Relaxed surfaces of Bi3Se4 (R-3m)

Miller indices refer to the conventional cell with roughly a = 4.3 Å, c = 37.9 Å. A slab's termination, or an adsorbate's site, needn't be the most stable one. Unless it was free, the lattice is the bulk crystal's, which may come from another functional.

A (0001) slab with H added as an adsorbate (9 Bi, 1 H and 12 Se atoms), relaxed in RPBE with the first 12 atoms held:
22
Lattice="0 7.4913 0 -6.4877 3.7457 0 0 0 24.5033" pbc="T T F"
Se 0 0 5.798
Se -2.163 3.746 5.798
Se -4.325 7.491 5.798
Bi -4.325 2.497 7.228
Bi 0 2.497 7.228
Bi -2.163 6.243 7.228
Se -2.163 1.249 9.307
Se -4.325 4.994 9.307
Se 0 4.994 9.307
Bi 0 0 11.002
Bi -2.163 3.746 11.002
Bi -4.325 7.491 11.002
Se -0.028 2.514 12.66
Se -2.134 6.259 12.66
Se -4.325 9.956 12.66
Bi -2.163 1.249 14.753
Bi 0 4.994 14.753
Bi -4.325 4.994 16.037
Se -1.793 3.532 16.408
Se -0.369 7.278 16.408
Se -4.325 7.918 16.408
H -4.325 4.994 17.855

A (0001) slab with H added as an adsorbate (9 Bi, 1 H and 12 Se atoms), relaxed in RPBE with the first 12 atoms held:
22
Lattice="0 7.4913 0 -6.4877 3.7457 0 0 0 24.5033" pbc="T T F"
Se 0 0 5.798
Se -2.163 3.746 5.798
Se -4.325 7.491 5.798
Bi -4.325 2.497 7.228
Bi 0 2.497 7.228
Bi -2.163 6.243 7.228
Se -2.163 1.249 9.307
Se -4.325 4.994 9.307
Se 0 4.994 9.307
Bi 0 0 11.002
Bi -2.163 3.746 11.002
Bi -4.325 7.491 11.002
Se -0.055 2.528 12.661
Se -2.109 6.275 12.656
Se -4.326 9.926 12.658
H -4.331 4.998 14.662
Bi -2.164 1.25 14.766
Bi -6.486 8.74 14.765
Se -1.782 3.526 16.43
Se -0.383 7.269 16.43
Se -4.325 7.932 16.431
Bi -4.327 4.991 16.473

A (0001) slab (9 Bi and 12 Se atoms), relaxed in RPBE with the first 12 atoms held:
21
Lattice="0 7.4913 0 -6.4877 3.7457 0 0 0 24.5033" pbc="T T F"
Se 0 0 5.798
Se -2.163 3.746 5.798
Se -4.325 7.491 5.798
Bi -4.325 2.497 7.228
Bi 0 2.497 7.228
Bi -2.163 6.243 7.228
Se -2.163 1.249 9.307
Se -4.325 4.994 9.307
Se 0 4.994 9.307
Bi 0 0 11.002
Bi -2.163 3.746 11.002
Bi -4.325 7.491 11.002
Se -4.325 2.502 12.693
Se -6.483 6.24 12.693
Se -2.167 6.24 12.693
Bi -2.163 1.249 14.783
Bi -4.325 4.994 14.79
Bi 0 4.994 14.783
Se -2.16 3.744 16.213
Se -4.325 7.494 16.213
Se -0.003 7.49 16.213
